Relaxed structures from a DFT study of interstitial H in amorphous InGaZnO4

They can include metastable forms and reference structures, such as a clean host or a free molecule. Learned potentials proposed many of the starting structures, and made any amorphous part.

A periodic cell (Ga24HIn24O96Zn24, charge +1), relaxed in r2SCAN:
169
Lattice="12.747 0 0 0 12.747 0 0 0 12.747" pbc="T T T"
O 2.594 4.351 0.023
In 8.725 1.835 0.089
O 6.82 2.928 0.069
O 9.943 3.499 0.213
O 3.795 7.01 0.218
In 7.031 10.13 0.174
O 8.249 12.276 0.221
O 6.782 5.732 0.311
O 10.418 6.948 0.304
Zn 5.1 2.047 0.481
Ga 9.998 11.491 0.522
O 5.977 8.349 0.596
O 11.294 0.067 0.659
O 9.065 9.647 0.66
In 3.37 11.631 0.68
In 0.211 3.242 0.789
O 0.994 6.742 1.117
O 1.535 12.602 1.137
Zn 3.905 8.707 1.306
O 12.574 10.271 1.429
O 3.97 0.834 1.501
Zn 6.98 7.11 1.688
Zn 3.388 4.055 1.764
Zn 6.745 4.248 1.77
Zn 10.134 3.994 2.035
O 8.233 1.708 2.148
O 5.091 3.276 2.142
Ga 10.352 6.951 2.127
O 1.79 2.976 2.218
Zn 12.427 12.185 2.163
O 11.611 2.721 2.324
Ga 2.189 1.144 2.357
O 7.036 10.375 2.368
O 3.881 10.451 2.427
O 9.661 11.47 2.498
In 7.796 12.479 2.462
O 11.283 5.486 2.632
O 8.558 7.291 2.714
O 8.348 4.415 2.888
In 8.968 9.424 2.857
O 3.447 7.813 2.999
O 10.922 8.475 2.974
In 1.52 6.86 3.11
Ga 12.394 9.539 3.097
Zn 5.074 1.603 3.224
O 6.194 6.082 3.218
Ga 5.476 10.654 3.332
O 0.585 0.832 3.42
O 3.029 5.203 3.395
O 5.911 12.467 3.58
Ga 4.471 6.446 3.706
O 11.986 11.119 3.946
O 3.221 1.532 3.973
Ga 11.947 2.146 4.034
O 1.111 8.811 3.967
In 8.399 2.568 4.094
Ga 8.007 5.887 4.169
Zn 2.976 9.635 4.163
In 2.302 3.471 4.521
O 8.366 0.298 4.577
In 10.072 11.748 4.629
In 11.422 5.23 4.697
O 5.107 9.558 4.737
O 6.414 2.058 4.796
O 10.268 3.305 4.78
O 0.521 6.281 4.865
O 8.97 9.861 4.89
Zn 0.411 12.336 4.9
O 0.267 3.425 5.008
O 9.681 6.369 4.973
O 2.337 11.499 5.001
O 11.262 0.782 5.093
Ga 6.611 0.233 5.364
Ga 3.193 0.344 5.392
O 7.594 4.53 5.503
O 4.478 6.921 5.469
O 3.943 3.638 5.808
Zn 5.856 3.604 5.825
O 7.367 7.237 5.848
Ga 5.763 8.241 5.863
O 4.823 12.662 6.035
In 0.566 7.919 6.137
In 9.508 8.17 6.062
O 11.543 8.951 6.139
O 2.21 1.336 6.597
Zn 9.625 3.816 6.634
Zn 3.762 5.537 6.572
O 2.249 9.072 6.633
Zn 1.833 10.9 6.823
O 10.128 11.696 6.784
O 0.158 12.041 6.83
O 11.43 4.902 6.865
Ga 0.207 3.823 7.007
O 1.923 4.529 7.031
Ga 7.315 5.699 7.078
O 7.067 12.234 7.062
In 10.923 0.879 7.205
Zn 11.705 10.53 7.163
O 5.63 4.941 7.366
O 9.315 2.092 7.581
O 12.55 2.122 7.617
O 5.553 8.889 7.566
Ga 8.524 11.313 7.6
In 3.174 2.855 7.801
O 8.435 9.511 7.878
Ga 1.066 0.615 7.979
O 8.653 4.767 8.048
O 10.143 7.229 7.974
In 5.162 12.347 8.054
O 3.459 6.782 8.208
In 3.611 8.881 8.239
O 0.331 7.159 8.261
O 4.744 1.644 8.386
O 2.212 11.912 8.447
Ga 11.58 5.961 8.491
O 7.017 6.786 8.777
Zn 10.022 8.958 8.932
O 0.134 4.476 8.977
In 1.823 5.698 9.053
O 11.692 9.944 9.064
In 5.113 5.869 9.195
O 4.541 10.715 9.235
H 9.412 0.084 9.294
O 11.909 0.282 9.271
O 1.792 1.819 9.314
In 6.839 8.87 9.324
O 9.133 11.901 9.289
In 8.73 2.908 9.436
O 3.446 4.312 9.37
In 8.911 6.308 9.592
Zn 0.31 8.487 9.752
O 2.16 9.328 9.761
In 12.572 2.502 9.909
O 6.686 3.291 9.949
Ga 5.538 1.91 10.025
O 6.067 0.13 10.101
Ga 2.157 11.165 10.125
O 10.688 3.151 10.19
Ga 11.613 11.451 10.202
O 10.906 6.014 10.261
O 8.853 8.295 10.408
O 5.09 7.871 10.528
O 6.903 10.427 10.782
O 8.646 1.324 10.851
O 1.944 6.73 10.911
Ga 5.148 11.427 10.873
Zn 7.919 12.272 10.851
O 8.62 4.755 10.963
Zn 2.534 1.316 11.057
O 0.554 11.342 11.134
Zn 3.683 4.025 11.244
O 5.292 5.223 11.164
Zn 3.196 8.341 11.22
O 3.248 12.197 11.218
O 4.285 2.166 11.414
Ga 10.557 4.483 11.48
O 10.5 10.834 11.541
Ga 6.938 4.338 11.609
O 12.361 8.406 11.574
O 0.73 1.918 11.859
In 10.24 8.708 11.929
O 12.328 4.684 12.217
Ga 5.47 6.876 12.171
Zn 0.191 0.11 12.396
Zn 12.271 6.61 12.464
Ga 2.211 6.134 12.635
Zn 0.72 9.69 12.621
O 2.695 9.639 12.662
O 5.313 11.319 12.695

A periodic cell (Ga24HIn24O96Zn24, charge +1), relaxed in HSE06:
169
Lattice="12.747 0 0 0 12.747 0 0 0 12.747" pbc="T T T"
O 2.643 4.367 0.017
In 8.699 1.847 0.085
O 6.811 2.936 0.062
O 9.92 3.496 0.21
O 3.793 7.033 0.175
In 7.022 10.129 0.168
O 8.247 12.285 0.22
O 6.763 5.729 0.307
O 10.421 6.979 0.322
Zn 5.081 2.053 0.479
Ga 9.987 11.5 0.511
O 5.987 8.347 0.589
O 9.056 9.663 0.649
O 11.309 0.038 0.665
In 3.38 11.63 0.679
In 0.196 3.22 0.781
O 1.013 6.715 1.134
O 1.556 12.607 1.129
Zn 3.909 8.706 1.298
O 3.978 0.821 1.52
O 12.631 10.258 1.462
Zn 6.975 7.098 1.689
Zn 3.365 4.05 1.786
Zn 6.734 4.243 1.762
Zn 10.131 3.998 2.028
O 8.22 1.697 2.139
O 5.079 3.271 2.134
Ga 10.339 6.962 2.141
O 1.773 2.963 2.183
Zn 12.446 12.162 2.161
O 11.61 2.722 2.319
Ga 2.191 1.149 2.354
O 3.899 10.449 2.426
O 7.039 10.381 2.36
O 9.653 11.468 2.497
In 7.802 12.474 2.461
O 11.252 5.492 2.645
O 8.55 7.307 2.714
In 8.969 9.433 2.848
O 8.332 4.407 2.893
O 3.446 7.789 2.983
O 10.917 8.489 2.966
In 1.524 6.856 3.122
Ga 12.396 9.533 3.116
Zn 5.068 1.606 3.232
O 6.189 6.087 3.23
Ga 5.488 10.653 3.337
O 0.589 0.823 3.411
O 3.021 5.191 3.43
O 5.926 12.463 3.585
Ga 4.467 6.442 3.718
O 3.209 1.555 3.984
Ga 11.964 2.14 4.018
O 1.12 8.804 3.972
O 11.978 11.112 3.955
In 8.407 2.556 4.072
Zn 2.973 9.652 4.132
Ga 8.001 5.879 4.171
O 8.373 0.298 4.566
In 2.312 3.479 4.575
In 10.071 11.749 4.623
In 11.408 5.225 4.697
O 5.117 9.553 4.734
O 6.435 2.065 4.793
O 10.251 3.307 4.776
O 0.492 6.299 4.857
O 8.991 9.855 4.878
Zn 0.409 12.333 4.894
O 0.273 3.416 4.998
O 9.675 6.374 4.963
O 2.349 11.513 5.006
O 11.257 0.788 5.078
Ga 6.619 0.243 5.356
Ga 3.197 0.359 5.399
O 7.595 4.548 5.521
O 4.478 6.922 5.474
O 3.961 3.63 5.841
Zn 5.875 3.604 5.844
O 7.369 7.25 5.863
Ga 5.761 8.24 5.871
In 9.519 8.166 6.045
O 4.83 12.691 6.037
In 0.559 7.914 6.147
O 11.545 8.943 6.153
O 2.212 1.331 6.613
Zn 9.605 3.819 6.631
Zn 3.782 5.534 6.594
O 2.215 9.071 6.674
Zn 1.834 10.91 6.819
O 10.12 11.712 6.776
O 0.152 12.04 6.819
O 11.429 4.894 6.856
Ga 0.201 3.815 7.006
O 1.92 4.502 7.008
Ga 7.324 5.718 7.089
O 7.068 12.238 7.05
In 10.921 0.887 7.181
Zn 11.691 10.539 7.163
O 5.641 4.968 7.384
O 9.331 2.097 7.596
O 12.542 2.114 7.61
O 5.538 8.868 7.579
Ga 8.524 11.327 7.603
In 3.166 2.847 7.817
O 8.426 9.532 7.888
Ga 1.05 0.605 7.982
O 10.136 7.225 7.961
In 5.179 12.364 8.047
O 8.652 4.773 8.058
O 3.446 6.783 8.22
In 3.601 8.881 8.24
O 0.328 7.144 8.262
O 4.734 1.641 8.404
Ga 11.576 5.954 8.479
O 2.176 11.902 8.458
O 7.032 6.798 8.791
Zn 10.017 8.95 8.921
O 0.14 4.464 8.963
In 1.817 5.69 9.055
O 11.689 9.94 9.062
In 5.115 5.907 9.19
O 4.536 10.743 9.209
H 9.412 0.095 9.3
O 11.917 0.271 9.26
O 1.779 1.819 9.31
In 6.849 8.87 9.317
O 9.123 11.921 9.285
In 8.744 2.906 9.443
O 3.439 4.321 9.355
In 8.919 6.307 9.595
Zn 0.314 8.479 9.758
O 2.174 9.325 9.771
In 12.568 2.491 9.896
Ga 5.546 1.905 10.03
O 6.706 3.269 9.955
O 6.069 0.127 10.103
Ga 2.157 11.161 10.129
O 10.696 3.135 10.2
O 10.903 5.987 10.241
Ga 11.624 11.442 10.198
O 8.878 8.287 10.411
O 5.099 7.872 10.519
O 6.893 10.412 10.778
Zn 7.916 12.277 10.85
O 8.647 1.332 10.858
O 1.927 6.714 10.911
Ga 5.145 11.422 10.857
Zn 2.534 1.314 11.046
O 8.624 4.759 10.961
O 5.317 5.235 11.134
O 0.555 11.338 11.133
Zn 3.712 4.037 11.228
Zn 3.193 8.33 11.226
O 3.247 12.193 11.215
O 4.285 2.169 11.406
Ga 10.559 4.469 11.478
O 10.506 10.835 11.537
Ga 6.944 4.338 11.598
O 12.355 8.406 11.582
O 0.715 1.919 11.848
In 10.241 8.718 11.933
O 12.308 4.682 12.248
Ga 5.477 6.882 12.159
Zn 0.201 0.106 12.4
Zn 12.267 6.613 12.503
Ga 2.218 6.129 12.632
Zn 0.723 9.691 12.623
O 2.702 9.649 12.666
O 5.307 11.307 12.677

A periodic cell (Ga24HIn24O96Zn24, net moment 1 μB), relaxed in r2SCAN:
169
Lattice="12.747 0 0 0 12.747 0 0 0 12.747" pbc="T T T"
O 2.622 4.344 0.014
In 8.703 1.82 0.119
O 6.811 2.946 0.082
O 9.942 3.48 0.22
In 7.055 10.169 0.157
O 6.787 5.74 0.308
O 10.43 6.942 0.291
O 3.817 7.002 0.255
O 8.254 12.28 0.261
Zn 5.107 2.042 0.487
O 5.996 8.371 0.577
Ga 10.006 11.511 0.559
O 11.291 0.111 0.671
O 9.058 9.625 0.676
In 3.357 11.617 0.653
In 0.203 3.208 0.784
O 0.995 6.703 1.113
O 1.533 12.618 1.103
Zn 3.888 8.717 1.31
O 12.578 10.297 1.415
O 3.983 0.817 1.492
Zn 6.992 7.132 1.672
Zn 3.401 4.042 1.756
Zn 6.741 4.263 1.776
Zn 10.138 3.997 2.037
Ga 10.362 6.956 2.111
Zn 12.45 12.208 2.144
O 8.211 1.717 2.178
O 1.806 2.96 2.209
O 5.098 3.263 2.168
Ga 2.205 1.127 2.345
O 11.618 2.73 2.34
O 7.035 10.38 2.364
O 3.87 10.455 2.43
O 9.679 11.466 2.514
In 7.809 12.474 2.479
O 11.284 5.492 2.634
O 8.567 7.282 2.71
In 8.97 9.419 2.85
O 8.354 4.416 2.89
O 10.936 8.482 2.95
O 3.446 7.811 3.009
In 1.519 6.857 3.099
Ga 12.402 9.555 3.075
Zn 5.097 1.583 3.238
O 6.197 6.081 3.193
Ga 5.472 10.659 3.318
O 0.594 0.842 3.414
O 3.03 5.192 3.381
O 5.926 12.464 3.599
Ga 4.472 6.43 3.684
O 12.011 11.127 3.95
O 3.239 1.496 3.975
O 1.104 8.81 3.954
Ga 11.937 2.156 4.055
In 8.401 2.581 4.118
Ga 8.012 5.89 4.165
Zn 3.006 9.585 4.24
In 2.314 3.44 4.499
O 8.39 0.291 4.587
In 10.094 11.741 4.644
In 11.427 5.25 4.698
O 5.127 9.548 4.722
O 6.43 2.041 4.831
O 10.279 3.326 4.777
O 0.536 6.281 4.863
O 8.973 9.855 4.87
Zn 0.418 12.368 4.898
O 0.286 3.431 5.006
O 9.68 6.373 4.983
O 11.258 0.795 5.116
O 2.336 11.501 5.062
Ga 6.66 0.214 5.396
Ga 3.227 0.331 5.421
O 4.492 6.898 5.449
O 7.585 4.525 5.491
O 3.944 3.641 5.793
Zn 5.853 3.6 5.828
O 7.365 7.218 5.83
Ga 5.766 8.224 5.846
O 4.867 12.634 6.046
In 0.587 7.939 6.111
In 9.476 8.178 6.074
O 11.524 8.931 6.092
O 2.415 9.034 6.46
O 2.25 1.362 6.596
Zn 9.664 3.824 6.647
Zn 3.748 5.545 6.566
Zn 1.773 10.844 6.826
O 10.187 11.64 6.779
O 0.142 12.132 6.82
O 11.45 4.919 6.862
Ga 0.228 3.839 7.002
O 1.942 4.552 7.043
Ga 7.315 5.686 7.077
O 7.148 12.234 7.111
Zn 11.769 10.503 7.158
In 10.927 0.846 7.28
O 5.622 4.943 7.366
O 5.562 8.849 7.549
H 0.588 9.806 7.544
O 9.331 2.106 7.554
O 12.568 2.145 7.608
Ga 8.615 11.314 7.709
In 3.199 2.875 7.808
O 8.408 9.476 7.817
Ga 1.098 0.639 7.968
O 8.654 4.761 8.043
O 10.142 7.225 7.977
In 5.22 12.352 8.062
O 3.455 6.807 8.201
In 3.629 8.911 8.227
O 0.34 7.191 8.252
O 4.771 1.655 8.381
O 2.232 11.908 8.417
Ga 11.592 5.982 8.492
O 7.022 6.785 8.775
Zn 9.962 8.957 8.93
O 0.147 4.497 8.98
In 1.827 5.728 9.059
O 11.6 9.956 9.088
In 5.11 5.897 9.19
O 4.62 10.694 9.205
O 11.944 0.328 9.266
O 1.82 1.833 9.311
In 6.836 8.882 9.31
O 9.362 11.744 9.336
In 8.748 2.854 9.432
O 3.455 4.334 9.369
In 8.914 6.295 9.592
Zn 0.26 8.579 9.72
O 2.158 9.349 9.727
In 12.585 2.508 9.897
O 6.703 3.293 9.947
Ga 5.562 1.906 10.027
O 6.102 0.13 10.084
Ga 2.068 11.197 10.114
Ga 11.197 11.556 10.053
O 10.695 3.148 10.183
O 10.913 6.009 10.261
O 8.835 8.28 10.421
O 5.076 7.883 10.524
Zn 8.059 12.269 10.679
O 6.935 10.444 10.764
O 8.609 1.344 10.89
O 1.98 6.729 10.925
Ga 5.173 11.427 10.854
O 8.633 4.754 10.971
Zn 2.538 1.306 11.064
O 0.494 11.326 11.102
Zn 3.71 4.023 11.235
O 5.308 5.237 11.156
Zn 3.174 8.366 11.21
O 3.248 12.182 11.179
O 4.298 2.158 11.409
Ga 10.553 4.468 11.483
Ga 6.948 4.342 11.606
O 12.358 8.392 11.553
O 10.531 10.83 11.627
O 0.726 1.905 11.848
In 10.242 8.714 11.93
O 12.325 4.666 12.219
Ga 5.475 6.893 12.169
Zn 0.139 0.071 12.32
Zn 12.285 6.601 12.431
Zn 0.664 9.778 12.54
Ga 2.24 6.13 12.645
O 2.671 9.629 12.662
O 5.302 11.307 12.676

A periodic cell (Ga24HIn24O96Zn24, net moment 1 μB), relaxed in HSE06:
169
Lattice="12.747 0 0 0 12.747 0 0 0 12.747" pbc="T T T"
O 2.675 4.359 0.01
In 8.674 1.832 0.117
O 6.801 2.955 0.072
O 9.916 3.476 0.219
O 3.805 7.038 0.186
In 7.047 10.171 0.152
O 6.764 5.741 0.302
O 10.429 6.974 0.307
O 8.252 12.291 0.266
Zn 5.088 2.048 0.483
Ga 9.996 11.523 0.549
O 6.002 8.37 0.565
In 3.365 11.623 0.647
O 11.305 0.084 0.683
O 9.049 9.644 0.666
In 0.188 3.188 0.779
O 1.012 6.675 1.13
O 1.553 12.626 1.098
Zn 3.901 8.721 1.292
O 3.991 0.808 1.509
O 12.634 10.283 1.45
Zn 6.984 7.123 1.67
Zn 3.383 4.04 1.777
Zn 6.731 4.259 1.765
Zn 10.134 3.998 2.031
Ga 10.346 6.968 2.122
Zn 12.47 12.187 2.145
O 8.192 1.712 2.17
O 1.79 2.952 2.181
O 5.09 3.258 2.157
Ga 2.207 1.134 2.343
O 11.619 2.732 2.338
O 7.039 10.387 2.358
O 3.895 10.46 2.423
O 9.673 11.468 2.513
In 7.817 12.473 2.48
O 11.248 5.499 2.646
O 8.556 7.301 2.709
In 8.972 9.431 2.842
O 8.335 4.416 2.893
O 10.93 8.494 2.943
O 3.443 7.791 2.975
In 1.522 6.857 3.108
Ga 12.402 9.549 3.099
Zn 5.095 1.585 3.241
O 6.187 6.094 3.204
Ga 5.489 10.66 3.327
O 0.603 0.833 3.413
O 3.023 5.187 3.411
O 5.943 12.461 3.606
Ga 4.465 6.436 3.697
O 3.232 1.523 3.981
Ga 11.957 2.148 4.043
O 1.119 8.806 3.962
O 12.002 11.121 3.959
In 8.404 2.579 4.096
Zn 2.988 9.638 4.147
Ga 8.001 5.891 4.166
In 2.323 3.449 4.538
O 8.396 0.297 4.575
In 10.092 11.746 4.639
In 11.404 5.248 4.697
O 5.119 9.544 4.717
O 6.45 2.05 4.829
O 10.262 3.328 4.773
O 0.501 6.299 4.848
O 8.991 9.855 4.858
Zn 0.414 12.361 4.901
O 0.295 3.424 4.998
O 9.668 6.383 4.974
O 2.366 11.508 5.038
O 11.262 0.802 5.107
Ga 6.67 0.227 5.392
Ga 3.234 0.346 5.417
O 7.582 4.544 5.501
O 4.473 6.908 5.454
O 3.953 3.631 5.823
Zn 5.866 3.601 5.845
O 7.356 7.233 5.84
Ga 5.752 8.227 5.855
O 4.875 12.664 6.048
In 0.562 7.92 6.127
In 9.487 8.183 6.057
O 11.527 8.921 6.111
O 2.249 1.342 6.609
Zn 9.643 3.826 6.646
Zn 3.761 5.541 6.585
O 2.34 9.03 6.574
Zn 1.826 10.893 6.824
O 10.169 11.674 6.766
O 0.16 12.089 6.816
O 11.45 4.91 6.852
Ga 0.221 3.828 6.998
O 1.935 4.529 7.029
Ga 7.323 5.706 7.08
O 7.148 12.238 7.104
Zn 11.751 10.509 7.153
In 10.921 0.856 7.26
O 5.631 4.97 7.374
O 9.344 2.114 7.573
O 12.561 2.133 7.596
O 5.546 8.838 7.564
H 0.726 9.682 7.595
Ga 8.616 11.322 7.705
In 3.184 2.858 7.82
O 8.41 9.488 7.817
Ga 1.073 0.621 7.975
O 8.649 4.77 8.047
O 10.139 7.215 7.965
In 5.234 12.367 8.055
O 3.445 6.802 8.219
O 0.332 7.166 8.26
In 3.631 8.9 8.271
O 4.76 1.652 8.396
O 2.213 11.914 8.446
Ga 11.586 5.968 8.485
O 7.035 6.795 8.785
Zn 9.972 8.946 8.912
O 0.147 4.479 8.967
In 1.82 5.712 9.061
O 11.613 9.953 9.072
O 11.946 0.317 9.243
In 5.114 5.922 9.18
O 4.611 10.723 9.185
O 1.801 1.833 9.306
In 6.855 8.879 9.301
O 9.364 11.742 9.332
In 8.759 2.848 9.441
O 3.45 4.336 9.354
In 8.922 6.293 9.591
Zn 0.263 8.569 9.729
O 2.17 9.347 9.758
In 12.578 2.497 9.883
Ga 5.569 1.901 10.029
O 6.722 3.272 9.95
Ga 11.197 11.544 10.037
O 6.108 0.127 10.08
Ga 2.069 11.194 10.131
O 10.699 3.127 10.198
O 10.907 5.978 10.245
O 8.864 8.274 10.417
O 5.082 7.887 10.505
Zn 8.064 12.274 10.672
O 6.928 10.428 10.757
Ga 5.176 11.423 10.838
O 8.609 1.349 10.899
O 1.948 6.706 10.924
Zn 2.537 1.306 11.049
O 8.634 4.759 10.969
O 5.333 5.25 11.123
O 0.495 11.328 11.108
Zn 3.739 4.034 11.218
Zn 3.162 8.347 11.233
O 3.249 12.184 11.183
O 4.3 2.162 11.4
Ga 10.553 4.454 11.483
Ga 6.953 4.343 11.594
O 12.348 8.395 11.562
O 10.532 10.836 11.621
O 0.711 1.91 11.839
In 10.239 8.727 11.933
Ga 5.481 6.903 12.148
Zn 0.146 0.071 12.325
O 12.302 4.664 12.254
Zn 12.276 6.606 12.466
Zn 0.663 9.783 12.545
Ga 2.239 6.119 12.64
O 2.675 9.649 12.671
O 5.299 11.297 12.657

A periodic cell (Ga24HIn24O96Zn24, charge -1), relaxed in r2SCAN:
169
Lattice="12.747 0 0 0 12.747 0 0 0 12.747" pbc="T T T"
O 2.569 4.322 0.028
In 8.719 1.831 0.124
O 6.811 2.932 0.081
In 7.048 10.15 0.146
O 9.918 3.515 0.235
O 8.251 12.287 0.247
O 6.815 5.728 0.305
O 10.451 6.954 0.285
O 3.878 6.872 0.425
Zn 5.107 2.032 0.484
O 5.994 8.359 0.59
Ga 10.004 11.518 0.555
O 11.292 0.12 0.662
O 9.054 9.621 0.659
In 3.36 11.592 0.659
In 0.263 3.227 0.77
O 1.003 6.719 1.132
O 1.542 12.607 1.104
Zn 3.886 8.679 1.34
O 12.569 10.306 1.385
O 3.99 0.805 1.488
Zn 7 7.122 1.672
Zn 3.409 4.052 1.759
Zn 6.752 4.255 1.774
Zn 10.168 4.008 2.051
Ga 10.371 6.963 2.104
Zn 12.449 12.222 2.14
O 8.224 1.713 2.179
O 1.828 2.95 2.222
O 5.102 3.26 2.16
Ga 2.211 1.114 2.349
O 11.656 2.751 2.321
O 7.033 10.389 2.34
O 3.873 10.436 2.434
O 9.672 11.47 2.499
In 7.802 12.474 2.47
O 11.303 5.512 2.647
O 8.574 7.274 2.707
In 8.959 9.421 2.834
O 8.362 4.402 2.893
O 10.923 8.504 2.924
In 1.508 6.869 3.132
O 3.444 7.814 3.067
Ga 12.394 9.57 3.052
Zn 5.1 1.58 3.233
O 6.206 6.062 3.182
Ga 5.474 10.649 3.308
O 0.599 0.844 3.421
O 3.026 5.189 3.386
O 5.92 12.459 3.592
Ga 4.481 6.412 3.684
O 1.081 8.827 3.926
O 11.999 11.144 3.928
O 3.249 1.486 3.971
Ga 11.943 2.168 4.042
In 8.417 2.567 4.126
Ga 8.021 5.87 4.164
Zn 3.037 9.515 4.329
In 2.318 3.426 4.505
O 8.374 0.286 4.581
In 10.079 11.729 4.643
In 11.45 5.282 4.718
O 5.199 9.537 4.717
O 6.428 2.04 4.826
O 10.288 3.349 4.767
O 8.925 9.865 4.848
O 0.539 6.33 4.913
Zn 0.396 12.367 4.918
O 0.289 3.445 5.01
O 9.678 6.358 4.976
O 11.213 0.814 5.07
O 2.291 11.515 5.079
Ga 6.644 0.21 5.389
Ga 3.208 0.322 5.418
O 7.575 4.519 5.496
O 4.572 6.848 5.45
Zn 5.848 3.607 5.819
O 3.946 3.658 5.79
O 7.389 7.205 5.85
Ga 5.798 8.212 5.849
In 9.473 8.178 6.05
O 4.851 12.629 6.037
In 0.588 8.051 6.127
O 11.457 8.916 6.062
O 2.558 8.979 6.3
O 2.266 1.413 6.571
Zn 9.682 3.825 6.649
Zn 3.74 5.564 6.578
Zn 1.736 10.797 6.829
O 10.159 11.648 6.774
O 0.081 12.23 6.845
O 11.452 4.925 6.879
Ga 0.235 3.858 7.021
O 1.95 4.565 7.058
Ga 7.308 5.674 7.09
O 7.121 12.24 7.106
Zn 11.773 10.489 7.163
In 10.959 0.835 7.253
O 5.617 4.928 7.395
H 0.613 9.733 7.48
O 9.363 2.106 7.552
O 12.575 2.166 7.622
O 5.569 8.824 7.555
Ga 8.589 11.314 7.691
In 3.21 2.9 7.814
O 8.382 9.476 7.812
Ga 1.135 0.661 7.919
O 8.654 4.754 8.045
O 10.131 7.213 7.987
In 3.605 8.921 8.136
In 5.19 12.351 8.056
O 3.454 6.813 8.217
O 0.338 7.199 8.283
O 4.767 1.658 8.38
O 2.267 11.923 8.376
Ga 11.595 5.998 8.508
O 7.012 6.775 8.795
Zn 9.938 8.951 8.91
O 0.153 4.504 9.001
In 1.819 5.753 9.084
O 11.537 9.988 9.103
In 5.099 5.897 9.215
O 4.627 10.681 9.193
O 11.873 0.359 9.324
O 1.824 1.818 9.304
In 6.826 8.878 9.313
O 9.284 11.752 9.337
In 8.764 2.851 9.427
O 3.441 4.341 9.388
In 8.913 6.295 9.597
Zn 0.236 8.669 9.664
O 2.178 9.354 9.694
In 12.574 2.484 9.891
O 6.71 3.282 9.946
Ga 5.556 1.909 10.028
Ga 11.088 11.587 10.026
O 6.09 0.131 10.088
Ga 2.086 11.207 10.072
O 10.698 3.16 10.2
O 10.909 6.015 10.277
O 8.827 8.282 10.426
O 5.072 7.853 10.574
Zn 8.02 12.291 10.701
O 6.914 10.433 10.765
Ga 5.163 11.421 10.85
O 8.622 1.353 10.896
O 8.63 4.749 10.966
O 2.067 6.723 10.967
Zn 2.537 1.289 11.058
O 0.556 11.31 11.113
O 5.295 5.208 11.178
Zn 3.188 8.392 11.16
O 3.266 12.169 11.167
Zn 3.679 4.019 11.254
O 4.29 2.158 11.409
Ga 10.556 4.481 11.495
O 12.378 8.395 11.524
Ga 6.95 4.33 11.605
O 10.531 10.843 11.628
O 0.736 1.894 11.845
In 10.259 8.722 11.913
O 12.324 4.68 12.232
Ga 5.463 6.861 12.206
Zn 0.135 0.052 12.298
Zn 12.309 6.617 12.421
Zn 0.684 9.777 12.523
Ga 2.271 6.139 12.693
O 2.701 9.575 12.671
O 5.303 11.307 12.674
